Relaxed structures: BiTa on amorphous HfSiO4

The learned potential PET-MAD made the oxide and the electrode by melting and quenching. DFT then relaxed the atoms toward forces of 0.1 eV/Å.

A periodic stack of oxide and electrode (Bi23Hf19O76Si19Ta22), relaxed in r2SCAN:
159
Lattice="10.5 0 0 0 10.5 0 0 0 26.4289" pbc="T T T"
O 6.09 1.438 0.051
O 3.914 0.151 0.174
Hf 5.66 3.489 0.237
O 8.921 8.553 0.247
O 5.636 6.876 0.322
Si 1.736 7.361 0.3
O 9.157 0.963 0.539
O 6.191 9.413 0.631
Si 5.344 0.263 0.943
O 1.73 8.844 0.929
O 4.077 4.811 1.081
Hf 2.247 0.486 1.342
O 9.041 6.325 1.459
Si 5.726 8.045 1.451
O 1.976 6.431 1.655
O 2.792 2.305 1.772
O 0.249 4.067 1.75
Hf 2.172 4.207 1.978
O 6.546 4.17 1.96
O 4.263 8.251 2.069
Si 9.37 1.079 2.163
O 5.263 0.602 2.483
O 6.902 7.768 2.479
O 0.488 0.856 2.556
O 8.823 2.473 2.747
Hf 9.062 4.464 2.664
Hf 8.751 8.307 2.661
O 8.634 10.244 2.701
Hf 2.421 7.97 2.967
O 2.67 10.036 3.179
O 0.406 8.218 3.429
Si 5.97 4.562 3.45
O 5.128 5.955 3.482
O 2.298 4.355 3.894
O 5.128 3.35 4.082
O 9.961 5.335 4.159
O 7.343 4.799 4.323
Hf 4.808 10.298 4.266
Hf 1.451 0.674 4.533
O 3.142 7.18 4.59
O 8.733 8.259 4.637
O 5.321 8.471 4.714
Si 4.764 6.957 4.753
Si 10.3 8.42 4.991
O 0.981 2.448 5.079
O 3.336 0.845 5.231
O 5.932 0.828 5.382
Si 1.911 3.763 5.372
O 0.391 9.837 5.494
Si 10.264 5.658 5.735
Hf 4.905 2.479 5.821
O 0.252 7.208 5.935
O 5.409 6.225 6.036
O 3.199 3.4 6.243
O 1.023 4.796 6.233
Hf 7.025 5.136 6.381
O 8.96 5.373 6.616
O 6.271 3.453 6.848
Bi 3.415 5.089 9.068
Bi 1.044 8.402 9.11
Bi 7.034 6.47 9.36
Bi 2.917 1.453 9.811
Bi 4.319 8.67 9.812
Bi 9.708 0.104 10.035
Bi 6.825 1.569 10.101
Bi 10.055 5.726 10.165
Ta 7.026 9.105 11.023
Ta 2.311 6.858 11.347
Ta 5.082 5.823 11.398
Ta 4.77 3.177 11.464
Ta 2.115 4.12 11.486
Ta 7.593 4.156 11.484
Ta 2.14 9.77 11.812
Ta 4.804 0.36 12.046
Ta 10.153 8.43 12.024
Ta 7.788 6.82 12.265
Bi 10.159 2.446 12.378
Ta 2.502 1.777 12.913
Ta 4.577 8.242 12.887
Ta 0.273 5.577 13.066
Ta 3.176 5.313 13.586
Bi 7.852 9.774 13.65
Ta 1.815 7.896 13.941
Ta 0.475 10.342 14.113
Bi 5.278 2.399 14.176
Bi 5.866 6.01 14.336
Bi 8.431 4.365 14.403
Ta 3.622 10.122 14.624
Ta 9.607 7.498 14.7
Bi 2.443 2.103 15.936
Ta 3.829 7.427 15.852
Bi 1.377 5.617 15.995
Ta 6.333 8.483 16.02
Bi 9.87 1.946 16.078
Ta 8.767 9.662 16.441
Bi 1.56 9.163 16.674
Bi 6.146 0.829 16.774
Bi 8.53 6.629 17.244
Ta 4.305 9.252 17.803
Bi 5.286 6.319 17.997
Bi 9.021 0.981 18.819
Bi 6.917 8.939 19.004
Bi 10.087 8.731 19.112
O 3.79 0.547 19.467
O 4.613 3.229 19.558
Si 3.489 2.104 19.766
O 1.928 2.506 19.766
O 3.283 8.714 19.903
O 7.258 3.036 20.858
O 1.851 6.428 20.877
Si 3.106 7.453 20.858
O 4.503 6.672 21.096
Hf 5.456 3.352 21.384
O 3.73 1.94 21.491
Hf 3.688 10.235 21.453
Hf 1.343 2.283 21.658
O 9.975 2.293 21.755
O 5.522 9.625 21.992
O 7.973 0.038 22.056
O 1.665 0.295 22.101
Si 1.229 5.739 22.226
Hf 8.13 1.995 22.276
O 6.556 5.548 22.324
O 2.9 8.332 22.276
O 1.671 4.19 22.351
O 10.18 6.074 22.395
Si 5.072 6.114 22.506
O 4.312 4.643 22.614
Si 6.99 9.442 22.71
O 7.631 7.965 22.793
O 5.978 2.072 22.92
Hf 8.353 6.12 23.177
O 8.406 3.982 23.46
O 2.146 6.22 23.547
O 3.686 0.179 23.631
O 4.593 7.14 23.697
Si 3.005 7.61 23.813
O 1.636 2.293 23.94
Hf 1.57 0.042 24.125
Hf 3.159 3.977 24.188
O 6.784 9.958 24.316
Hf 5.261 0.963 24.411
O 8.227 1.667 24.442
O 10.157 10.103 24.425
O 2.193 8.718 24.633
Si 8.513 3.211 24.886
O 4.316 2.612 25.078
O 8.54 6.375 25.109
O 4.802 4.97 25.211
Si 1.004 2.681 25.461
O 10.021 3.262 25.459
Hf 8.589 10.288 25.529
O 7.405 3.78 25.892
O 1.974 3.91 25.883
O 3.084 6.856 25.864
O 1.285 1.17 26.039
O 0.391 6.893 25.998
Si 4.364 5.979 26.402
Si 9.305 6.974 26.4

A periodic stack of oxide and electrode (Bi23Hf19O76Si19Ta22), relaxed in r2SCAN:
159
Lattice="10.5 0 0 0 10.5 0 0 0 27.43" pbc="T T T"
O 8.583 3.316 0.019
Hf 1.044 9.054 0.041
O 3.16 9.689 0.047
Si 8.17 8.644 0.289
O 1.276 3.054 0.466
O 4.87 7.465 0.519
Hf 6.821 3.922 0.622
O 7.855 10.227 0.565
O 0.632 0.271 0.778
O 3.68 1.536 1.097
Hf 9.919 4.206 1.081
O 1.96 7.595 1.408
O 6.448 1.865 1.563
O 7.875 7.795 1.623
Si 6.894 0.273 1.739
Hf 1.554 1.603 1.848
Hf 3.983 8.666 1.773
O 8.066 4.872 1.948
O 5.546 9.896 1.936
O 5.169 4.237 2.017
O 10.335 6.133 2.205
O 10.28 2.693 2.458
O 2.565 10.047 2.611
Si 1.03 7.136 2.679
Hf 4.746 2.311 2.785
Hf 8.431 6.582 3.035
O 7.808 0.198 3.116
O 0.377 8.605 3.137
O 2.781 2.685 3.265
O 4.005 7.421 3.372
Hf 4.854 5.503 3.659
Si 1.419 9.762 3.731
O 0.871 0.816 3.818
O 6.571 6.322 3.853
O 1.646 6.425 4.025
O 4.871 0.947 4.149
Hf 9.478 1.919 4.197
O 8.088 8.256 4.3
O 7.707 2.691 4.415
O 5.302 3.653 4.523
Si 8.004 9.861 4.533
O 9.229 5.717 4.831
O 2.013 9.229 5.09
O 9.219 0.171 5.171
Hf 2.113 2.413 5.172
O 0.15 2.998 5.344
Si 6.574 3.149 5.484
O 4.677 6.271 5.537
Hf 3.027 7.558 5.475
Hf 6.277 7.701 5.504
O 6.7 9.792 5.506
O 2.402 4.218 5.734
Hf 0.729 5.307 5.781
Hf 4.891 0.408 6.035
O 4.551 8.788 6.108
O 3.109 1.234 6.33
O 7.267 4.375 6.29
Si 8.43 5.512 6.306
O 6.078 1.977 6.453
O 1.719 6.732 6.658
O 7.583 6.859 6.672
O 9.748 5.181 7.17
Bi 5.173 6.12 8.872
Bi 1.726 9.446 9.001
Bi 4.136 3.158 9.322
Bi 5.007 0.046 9.387
Bi 9.492 7.875 9.491
Bi 8.044 0.347 9.684
Bi 1.17 5.086 10.22
Bi 0.62 1.618 10.296
Bi 8.018 3.871 10.288
Bi 3.529 7.538 10.988
Ta 3.054 0.175 11.521
Bi 6.938 7.255 11.463
Ta 5.118 4.945 11.629
Ta 5.581 2.184 11.798
Ta 0.993 8.56 11.767
Ta 2.697 3.002 12.065
Ta 9.713 6.388 12.139
Ta 8.888 9.305 12.233
Ta 8.373 1.523 12.334
Ta 10.375 3.623 12.455
Ta 6.1 10.229 12.896
Ta 1.97 5.857 13.148
Ta 0.643 0.625 13.204
Ta 7.52 4.167 13.181
Ta 2.973 8.937 13.827
Ta 3.71 1.163 13.956
Ta 4.577 3.946 14.069
Bi 4.908 6.765 14.081
Bi 8.01 7.396 14.507
Ta 0.384 8.221 14.451
Ta 6.519 1.922 14.656
Ta 1.67 3.185 14.682
Ta 10.193 5.332 14.736
Ta 9.299 2.608 14.837
Ta 8.552 10.395 14.796
Bi 5.395 9.904 15.744
Bi 2.809 5.555 16.104
Bi 0.768 0.574 16.152
Bi 7.22 4.524 16.172
Bi 4.032 2.453 16.673
Bi 2.578 8.678 16.788
Bi 0.178 3.691 17.294
Bi 10.445 7.149 17.307
Bi 8.049 1.51 17.369
Bi 7.846 8.803 17.39
O 10.266 4.531 20.4
O 8.054 6.414 20.687
O 6.742 9.265 20.738
O 7.774 3.775 20.776
O 2.26 3.152 20.875
Si 8.808 5.001 21.011
O 4.633 0.473 21.375
Si 1.026 4.099 21.376
O 7.104 1.356 21.516
O 5.28 3.297 21.491
Si 6.188 0.012 21.606
Si 6.843 2.934 21.786
Hf 3.758 2.213 21.904
O 1.591 5.519 21.938
Hf 7.14 7.702 21.923
O 0.393 3.254 22.637
O 9.095 5.083 22.584
O 5.471 6.968 22.683
O 1.424 8.072 22.745
O 6.463 9.829 23.119
Si 1.565 6.525 23.195
O 1.623 1.067 23.31
O 7.173 3.29 23.35
O 8.454 7.474 23.398
O 2.867 3.261 23.574
O 4.833 1.702 23.769
Si 1.339 2.612 23.757
Si 9.138 6.065 23.841
Hf 1.846 9.643 23.841
O 3.058 6.365 23.897
Si 4.678 6.431 23.987
O 5.298 4.884 24.234
O 0.253 6.202 24.172
O 3.726 9.464 24.163
Si 6.837 4.23 24.622
Hf 5.273 10.475 24.589
O 8.059 5.282 24.861
O 0.845 2.969 25.243
Hf 4.166 3.149 25.19
O 5.121 7.216 25.325
O 1.132 9.292 25.536
O 6.208 3.303 25.852
O 3.307 1.507 25.97
O 2.924 4.296 26.196
Si 1.381 3.909 26.495
O 5.389 0.263 26.578
O 7.119 8.13 26.583
Si 5.885 7.076 26.77
O 0.341 5.061 26.915
O 6.407 5.588 27.078
Si 3.911 0.605 27.182
O 9.702 8.412 27.325
